Relaxed surfaces of YZr4N6 (Cmcm)

Miller indices refer to the conventional cell with roughly a = 3.2 Å, b = 10.8 Å, c = 16.5 Å. A slab's termination, or an adsorbate's site, needn't be the most stable one. Unless it was free, the lattice is the bulk crystal's, which may come from another functional.

A (130) slab (60 N, 10 Y and 40 Zr atoms), relaxed in r2SCAN:
110
Lattice="7.1957 0 0 0 16.3619 0 0 0 27.6068" pbc="T T F"
N 6.381 4.09 7.67
Y 4.073 4.09 7.876
N 2.096 2.588 8.213
N 2.096 5.593 8.213
Zr 7.147 2.303 8.364
Zr 7.147 5.878 8.364
N 5.091 1.342 8.684
N 5.091 6.839 8.684
Zr 2.873 0.818 8.906
Zr 2.873 7.363 8.906
N 0.781 8.211 9.079
N 0.781 16.332 9.079
Zr 5.836 8.835 9.388
Zr 5.836 15.708 9.388
N 3.639 9.437 9.526
N 3.639 15.106 9.526
Zr 1.58 10.33 9.83
Zr 1.58 14.213 9.83
N 6.6 10.705 10
N 6.6 13.838 10
Y 1.953 4.09 10.147
N 4.268 4.09 10.06
N 2.376 12.271 10.15
Y 4.742 12.271 10.253
N 7.165 2.639 10.455
N 7.165 5.542 10.455
Zr 4.968 2.267 10.694
Zr 4.968 5.914 10.694
N 2.929 1.379 10.977
N 2.929 6.802 10.977
Zr 0.76 0.824 11.195
Zr 0.76 7.357 11.195
N 5.821 0.022 11.41
N 5.821 8.159 11.41
Zr 3.719 8.999 11.675
Zr 3.719 15.543 11.675
N 1.556 9.578 11.809
N 1.556 14.965 11.809
Zr 6.663 10.459 12.159
Zr 6.663 14.084 12.159
N 4.497 10.831 12.31
N 4.497 13.712 12.31
N 2.123 4.09 12.466
Y 6.994 4.09 12.552
Y 2.537 12.271 12.627
N 0.213 12.271 12.76
N 5.05 2.618 12.91
N 5.05 5.563 12.91
Zr 2.842 2.263 13.051
Zr 2.842 5.918 13.051
N 0.806 1.337 13.385
N 0.806 6.844 13.385
Zr 5.821 0.791 13.533
Zr 5.821 7.39 13.533
N 3.7 0 13.803
N 3.7 8.181 13.803
Zr 1.578 8.972 14.074
Zr 1.578 15.571 14.074
N 6.593 9.518 14.222
N 6.593 15.025 14.222
Zr 4.557 10.444 14.555
Zr 4.557 14.099 14.555
N 2.349 10.799 14.697
N 2.349 13.744 14.697
N 7.186 4.09 14.847
Y 4.862 4.09 14.98
Y 0.405 12.271 15.055
N 5.276 12.271 15.14
N 2.902 2.65 15.297
N 2.902 5.531 15.297
Zr 0.737 2.278 15.448
Zr 0.737 5.903 15.448
N 5.843 1.397 15.797
N 5.843 6.784 15.797
Zr 3.68 0.819 15.931
Zr 3.68 7.362 15.931
N 1.578 8.203 16.197
N 1.578 16.34 16.197
Zr 6.639 9.005 16.412
Zr 6.639 15.538 16.412
N 4.47 9.56 16.63
N 4.47 14.983 16.63
Zr 2.431 10.448 16.913
Zr 2.431 14.095 16.913
N 0.234 10.82 17.152
N 0.234 13.723 17.152
Y 2.657 4.09 17.353
N 5.024 4.09 17.457
N 3.131 12.271 17.547
Y 5.446 12.271 17.46
N 0.799 2.524 17.607
N 0.799 5.657 17.607
Zr 5.819 2.149 17.776
Zr 5.819 6.032 17.776
N 3.76 1.256 18.08
N 3.76 6.925 18.08
Zr 1.563 0.654 18.219
Zr 1.563 7.527 18.219
N 6.618 0.03 18.528
N 6.618 8.151 18.528
Zr 4.526 8.999 18.701
Zr 4.526 15.544 18.701
N 2.308 9.523 18.923
N 2.308 15.02 18.923
Zr 0.253 10.484 19.243
Zr 0.253 14.059 19.243
N 5.303 10.769 19.394
N 5.303 13.774 19.394
Y 3.327 12.271 19.731
N 1.018 12.271 19.937

A (001) slab (12 N, 2 Y and 8 Zr atoms), relaxed in r2SCAN with the first 8 atoms held:
22
Lattice="3.2028 0 0 1.6014 5.357 0 0 0 30.1828" pbc="T T F"
Zr 3.203 1.142 12.523
N 3.203 4.984 12.873
N 3.203 2.074 14.352
Y 1.601 3.759 14.352
N 3.203 4.984 15.831
Zr 3.203 1.142 16.181
N 1.601 2.449 17.1
Zr 3.203 3.957 17.652
N 1.601 0.256 7.747
Zr 1.601 4.426 8.232
N 3.203 2.939 8.97
Zr 1.601 1.463 9.425
N 3.203 0.005 10.205
Zr 3.203 3.921 11.072
N 1.601 2.438 11.623
N 3.203 0.006 18.418
Zr 1.601 1.396 19.201
N 3.203 2.882 19.834
Zr 1.601 4.242 20.743
N 1.601 0.418 21.065
Y 3.203 1.82 22.213
N 1.601 3.257 22.453

A (154) slab (84 N, 14 Y and 56 Zr atoms), relaxed in r2SCAN:
154
Lattice="9.6338 0 0 1.0141 17.8455 0 0 0 28.4577" pbc="T T F"
N 4.342 6.186 7.843
Zr 6.26 5.433 7.922
Zr 2.471 7.021 7.961
N 9.876 10.438 8.843
Zr 9.424 12.479 8.91
N 8.838 14.529 8.907
N 2.978 8.547 9.115
N 7.06 6.698 9.203
Y 8.091 17.701 9.241
N 5.84 4.091 9.347
N 5.08 0.829 9.425
N 1.741 5.669 9.401
Zr 2.272 10.54 9.42
N 1.725 12.859 9.431
N 10.29 17.371 9.421
Zr 1.109 15.395 9.509
Zr 3.799 4.859 9.564
Zr 9.225 6.392 9.556
Y 5.223 8.199 9.756
N 4.317 11.272 9.946
N 3.221 15.455 9.922
Zr 3.757 13.51 10.075
N 7.006 9.59 10.496
Zr 6.331 11.597 10.524
Y 5.025 16.986 10.528
Zr 5.429 2.331 10.633
N 5.901 13.752 10.569
Zr 9.106 9.779 10.688
N 9.767 7.801 10.831
Zr 7.912 14.581 10.823
N 4.434 6.198 10.946
N 8.641 12.189 10.909
Zr 0.049 0.736 10.996
N 7.577 1.602 11.026
N 3.337 3.332 11.016
N 8.768 4.917 11.015
N 7.443 16.575 11.008
Zr 1.233 4.227 11.071
Zr 6.621 5.562 11.094
N 2.105 0.279 11.239
Y 2.429 7.583 11.322
N 1.712 10.424 11.425
N 10.183 14.837 11.486
Zr 1.088 12.835 11.626
N 4.432 8.828 12.053
Zr 3.839 10.82 12.098
N 3.275 13.208 12.128
Y 2.59 16.063 12.284
Zr 6.933 0.103 12.517
Zr 2.742 1.747 12.457
N 0.646 2.538 12.503
Zr 8.185 3.319 12.525
N 1.77 5.447 12.547
N 7.102 7.016 12.516
N 6.027 4.017 12.57
Zr 6.61 8.997 12.584
N 5.955 11.468 12.622
N 4.912 1.052 12.655
Zr 3.976 4.927 12.736
Zr 5.388 13.953 12.715
N 4.839 15.917 12.681
N 10.134 17.489 12.685
Y 9.353 6.789 12.912
N 8.648 9.782 13.069
Zr 8.1 12.071 13.127
N 7.512 14.079 13.116
Zr 1.13 10.09 13.628
N 1.751 8.111 13.66
N 10.238 12.411 13.74
Y 9.464 15.388 13.825
N 8.75 4.654 14.119
N 4.494 6.332 14.141
Zr 5.31 17.275 14.106
N 7.605 1.813 14.229
Zr 5.512 2.648 14.182
N 3.343 3.313 14.163
Zr 3.934 8.281 14.169
N 3.296 10.736 14.229
N 2.234 0.314 14.295
Zr 0.065 0.979 14.276
Zr 2.657 13.191 14.289
N 2.097 15.14 14.317
N 7.475 16.818 14.338
Zr 1.281 4.197 14.351
Y 6.761 6.084 14.633
N 5.987 9.061 14.718
Zr 5.462 11.382 14.829
N 4.84 13.361 14.797
N 8.714 7.393 15.342
Zr 8.125 9.401 15.331
N 7.577 11.69 15.389
Y 6.872 14.683 15.545
Zr 1.203 7.519 15.743
Zr 2.616 16.545 15.722
N 0.665 2.574 15.803
N 6.091 3.983 15.772
N 1.752 5.555 15.776
N 0.636 10.004 15.836
Zr 7.026 0.308 15.932
Zr 8.278 3.524 15.941
Zr 9.615 12.475 15.874
N 9.123 14.456 15.942
N 4.822 16.025 15.91
N 10.198 17.455 15.888
N 4.931 1.088 15.955
Zr 2.836 1.88 16.001
Y 4.001 5.409 16.173
N 3.316 8.264 16.33
Zr 2.753 10.652 16.359
N 2.16 12.644 16.404
Zr 5.504 8.637 16.832
N 6.042 6.635 16.972
N 4.88 11.048 17.032
Y 4.163 13.889 17.136
N 3.473 3.347 17.219
N 2.24 0.294 17.442
N 7.634 2.025 17.432
N 8.782 4.897 17.45
Zr 9.604 15.91 17.363
N 7.457 16.555 17.443
Zr 5.359 17.244 17.387
Zr 5.528 2.89 17.462
N 7.584 9.283 17.548
N 2.158 15.274 17.511
Zr 8.313 6.891 17.635
N 6.458 13.671 17.627
Zr 0.149 1.295 17.825
Zr 7.12 11.693 17.77
Y 1.567 4.486 17.93
N 0.69 7.72 17.889
Zr 9.895 9.875 17.934
N 9.219 11.882 17.961
Zr 2.834 7.962 18.382
N 3.37 6.017 18.536
N 2.275 10.2 18.512
Y 1.369 13.273 18.702
Zr 5.483 6.077 18.949
Zr 7 15.08 18.902
Zr 2.792 16.613 18.894
N 0.497 2.797 19.033
N 5.935 4.101 19.036
N 4.866 8.613 19.027
Zr 4.32 10.932 19.038
N 4.851 15.803 19.057
N 10.385 17.381 19.111
Y 8.134 3.771 19.216
N 3.614 12.925 19.342
N 9.165 14.774 19.255
Zr 6.801 8.993 19.548
N 7.387 6.943 19.55
N 6.349 11.034 19.614
Zr 4.12 14.451 20.497
Zr 9.965 16.039 20.536
N 2.25 15.286 20.614
